Relaxed structures from a DFT study of a single Cu adatom on two layers of pseudomorphic Co on Cu(100)

They can include metastable forms and reference structures, such as a clean host or a free molecule. Learned potentials proposed many of the starting structures, and made any amorphous part.

A clean slab (Co32Cu64, net moment 60.2 μB), relaxed in r2SCAN+rVV10 with the first 32 atoms held:
96
Lattice="10.0709 0 0 0 10.0709 0 0 0 24.4" pbc="T T F"
Cu 0 0 2
Cu 2.518 0 2
Cu 5.035 0 2
Cu 7.553 0 2
Cu 0 2.518 2
Cu 2.518 2.518 2
Cu 5.035 2.518 2
Cu 7.553 2.518 2
Cu 0 5.035 2
Cu 2.518 5.035 2
Cu 5.035 5.035 2
Cu 7.553 5.035 2
Cu 0 7.553 2
Cu 2.518 7.553 2
Cu 5.035 7.553 2
Cu 7.553 7.553 2
Cu 1.259 1.259 3.78
Cu 3.777 1.259 3.78
Cu 6.294 1.259 3.78
Cu 8.812 1.259 3.78
Cu 1.259 3.777 3.78
Cu 3.777 3.777 3.78
Cu 6.294 3.777 3.78
Cu 8.812 3.777 3.78
Cu 1.259 6.294 3.78
Cu 3.777 6.294 3.78
Cu 6.294 6.294 3.78
Cu 8.812 6.294 3.78
Cu 1.259 8.812 3.78
Cu 3.777 8.812 3.78
Cu 6.294 8.812 3.78
Cu 8.812 8.812 3.78
Cu 0 0 5.568
Cu 2.518 0 5.568
Cu 5.035 0 5.568
Cu 7.553 0 5.568
Cu 0 2.518 5.568
Cu 2.518 2.518 5.568
Cu 5.035 2.518 5.568
Cu 7.553 2.518 5.568
Cu 0 5.035 5.568
Cu 2.518 5.035 5.568
Cu 5.035 5.035 5.568
Cu 7.553 5.035 5.568
Cu 0 7.553 5.568
Cu 2.518 7.553 5.568
Cu 5.035 7.553 5.568
Cu 7.553 7.553 5.568
Cu 1.259 1.259 7.348
Cu 3.777 1.259 7.348
Cu 6.294 1.259 7.348
Cu 8.812 1.259 7.348
Cu 1.259 3.777 7.348
Cu 3.777 3.777 7.348
Cu 6.294 3.777 7.348
Cu 8.812 3.777 7.348
Cu 1.259 6.294 7.348
Cu 3.777 6.294 7.348
Cu 6.294 6.294 7.348
Cu 8.812 6.294 7.348
Cu 1.259 8.812 7.348
Cu 3.777 8.812 7.348
Cu 6.294 8.812 7.348
Cu 8.812 8.812 7.348
Co 0 0 9.158
Co 2.518 0 9.158
Co 5.035 0 9.158
Co 7.553 0 9.158
Co 0 2.518 9.158
Co 2.518 2.518 9.158
Co 5.035 2.518 9.158
Co 7.553 2.518 9.158
Co 0 5.035 9.158
Co 2.518 5.035 9.158
Co 5.035 5.035 9.158
Co 7.553 5.035 9.158
Co 0 7.553 9.158
Co 2.518 7.553 9.158
Co 5.035 7.553 9.158
Co 7.553 7.553 9.158
Co 1.259 1.259 10.802
Co 3.777 1.259 10.802
Co 6.294 1.259 10.802
Co 8.812 1.259 10.802
Co 1.259 3.777 10.802
Co 3.777 3.777 10.802
Co 6.294 3.777 10.802
Co 8.812 3.777 10.802
Co 1.259 6.294 10.802
Co 3.777 6.294 10.802
Co 6.294 6.294 10.802
Co 8.812 6.294 10.802
Co 1.259 8.812 10.802
Co 3.777 8.812 10.802
Co 6.294 8.812 10.802
Co 8.812 8.812 10.802

A clean slab (Co32Cu64, net moment 53.5 μB), relaxed in PBEsol with the first 32 atoms held:
96
Lattice="10.08 0 0 0 10.08 0 0 0 24.422" pbc="T T F"
Cu 0 0 2.002
Cu 2.52 0 2.002
Cu 5.04 0 2.002
Cu 7.56 0 2.002
Cu 0 2.52 2.002
Cu 2.52 2.52 2.002
Cu 5.04 2.52 2.002
Cu 7.56 2.52 2.002
Cu 0 5.04 2.002
Cu 2.52 5.04 2.002
Cu 5.04 5.04 2.002
Cu 7.56 5.04 2.002
Cu 0 7.56 2.002
Cu 2.52 7.56 2.002
Cu 5.04 7.56 2.002
Cu 7.56 7.56 2.002
Cu 1.26 1.26 3.784
Cu 3.78 1.26 3.784
Cu 6.3 1.26 3.784
Cu 8.82 1.26 3.784
Cu 1.26 3.78 3.784
Cu 3.78 3.78 3.784
Cu 6.3 3.78 3.784
Cu 8.82 3.78 3.784
Cu 1.26 6.3 3.784
Cu 3.78 6.3 3.784
Cu 6.3 6.3 3.784
Cu 8.82 6.3 3.784
Cu 1.26 8.82 3.784
Cu 3.78 8.82 3.784
Cu 6.3 8.82 3.784
Cu 8.82 8.82 3.784
Cu 0 0 5.568
Cu 2.52 0 5.568
Cu 5.04 0 5.568
Cu 7.56 0 5.568
Cu 0 2.52 5.568
Cu 2.52 2.52 5.568
Cu 5.04 2.52 5.568
Cu 7.56 2.52 5.568
Cu 0 5.04 5.568
Cu 2.52 5.04 5.568
Cu 5.04 5.04 5.568
Cu 7.56 5.04 5.568
Cu 0 7.56 5.568
Cu 2.52 7.56 5.568
Cu 5.04 7.56 5.568
Cu 7.56 7.56 5.568
Cu 1.26 1.26 7.349
Cu 3.78 1.26 7.349
Cu 6.3 1.26 7.349
Cu 8.82 1.26 7.349
Cu 1.26 3.78 7.349
Cu 3.78 3.78 7.349
Cu 6.3 3.78 7.349
Cu 8.82 3.78 7.349
Cu 1.26 6.3 7.349
Cu 3.78 6.3 7.349
Cu 6.3 6.3 7.349
Cu 8.82 6.3 7.349
Cu 1.26 8.82 7.349
Cu 3.78 8.82 7.349
Cu 6.3 8.82 7.349
Cu 8.82 8.82 7.349
Co 0 0 9.143
Co 2.52 0 9.143
Co 5.04 0 9.143
Co 7.56 0 9.143
Co 0 2.52 9.143
Co 2.52 2.52 9.143
Co 5.04 2.52 9.143
Co 7.56 2.52 9.143
Co 0 5.04 9.143
Co 2.52 5.04 9.143
Co 5.04 5.04 9.143
Co 7.56 5.04 9.143
Co 0 7.56 9.143
Co 2.52 7.56 9.143
Co 5.04 7.56 9.143
Co 7.56 7.56 9.143
Co 1.26 1.26 10.667
Co 3.78 1.26 10.667
Co 6.3 1.26 10.667
Co 8.82 1.26 10.667
Co 1.26 3.78 10.667
Co 3.78 3.78 10.667
Co 6.3 3.78 10.667
Co 8.82 3.78 10.667
Co 1.26 6.3 10.667
Co 3.78 6.3 10.667
Co 6.3 6.3 10.667
Co 8.82 6.3 10.667
Co 1.26 8.82 10.667
Co 3.78 8.82 10.667
Co 6.3 8.82 10.667
Co 8.82 8.82 10.667

A clean slab (Co32Cu64, net moment 56.3 μB), relaxed in RPBE with the first 32 atoms held:
96
Lattice="10.3891 0 0 0 10.3891 0 0 0 25.171" pbc="T T F"
Cu 0 0 2.063
Cu 2.597 0 2.063
Cu 5.195 0 2.063
Cu 7.792 0 2.063
Cu 0 2.597 2.063
Cu 2.597 2.597 2.063
Cu 5.195 2.597 2.063
Cu 7.792 2.597 2.063
Cu 0 5.195 2.063
Cu 2.597 5.195 2.063
Cu 5.195 5.195 2.063
Cu 7.792 5.195 2.063
Cu 0 7.792 2.063
Cu 2.597 7.792 2.063
Cu 5.195 7.792 2.063
Cu 7.792 7.792 2.063
Cu 1.299 1.299 3.9
Cu 3.896 1.299 3.9
Cu 6.493 1.299 3.9
Cu 9.091 1.299 3.9
Cu 1.299 3.896 3.9
Cu 3.896 3.896 3.9
Cu 6.493 3.896 3.9
Cu 9.091 3.896 3.9
Cu 1.299 6.493 3.9
Cu 3.896 6.493 3.9
Cu 6.493 6.493 3.9
Cu 9.091 6.493 3.9
Cu 1.299 9.091 3.9
Cu 3.896 9.091 3.9
Cu 6.493 9.091 3.9
Cu 9.091 9.091 3.9
Cu 0 0 5.742
Cu 2.597 0 5.742
Cu 5.195 0 5.742
Cu 7.792 0 5.742
Cu 0 2.597 5.742
Cu 2.597 2.597 5.742
Cu 5.195 2.597 5.742
Cu 7.792 2.597 5.742
Cu 0 5.195 5.742
Cu 2.597 5.195 5.742
Cu 5.195 5.195 5.742
Cu 7.792 5.195 5.742
Cu 0 7.792 5.742
Cu 2.597 7.792 5.742
Cu 5.195 7.792 5.742
Cu 7.792 7.792 5.742
Cu 1.299 1.299 7.579
Cu 3.896 1.299 7.579
Cu 6.493 1.299 7.579
Cu 9.091 1.299 7.579
Cu 1.299 3.896 7.579
Cu 3.896 3.896 7.579
Cu 6.493 3.896 7.579
Cu 9.091 3.896 7.579
Cu 1.299 6.493 7.579
Cu 3.896 6.493 7.579
Cu 6.493 6.493 7.579
Cu 9.091 6.493 7.579
Cu 1.299 9.091 7.579
Cu 3.896 9.091 7.579
Cu 6.493 9.091 7.579
Cu 9.091 9.091 7.579
Co 0 0 9.432
Co 2.597 0 9.432
Co 5.195 0 9.432
Co 7.792 0 9.432
Co 0 2.597 9.432
Co 2.597 2.597 9.432
Co 5.195 2.597 9.432
Co 7.792 2.597 9.432
Co 0 5.195 9.432
Co 2.597 5.195 9.432
Co 5.195 5.195 9.432
Co 7.792 5.195 9.432
Co 0 7.792 9.432
Co 2.597 7.792 9.432
Co 5.195 7.792 9.432
Co 7.792 7.792 9.432
Co 1.299 1.299 10.989
Co 3.896 1.299 10.989
Co 6.493 1.299 10.989
Co 9.091 1.299 10.989
Co 1.299 3.896 10.989
Co 3.896 3.896 10.989
Co 6.493 3.896 10.989
Co 9.091 3.896 10.989
Co 1.299 6.493 10.989
Co 3.896 6.493 10.989
Co 6.493 6.493 10.989
Co 9.091 6.493 10.989
Co 1.299 9.091 10.989
Co 3.896 9.091 10.989
Co 6.493 9.091 10.989
Co 9.091 9.091 10.989
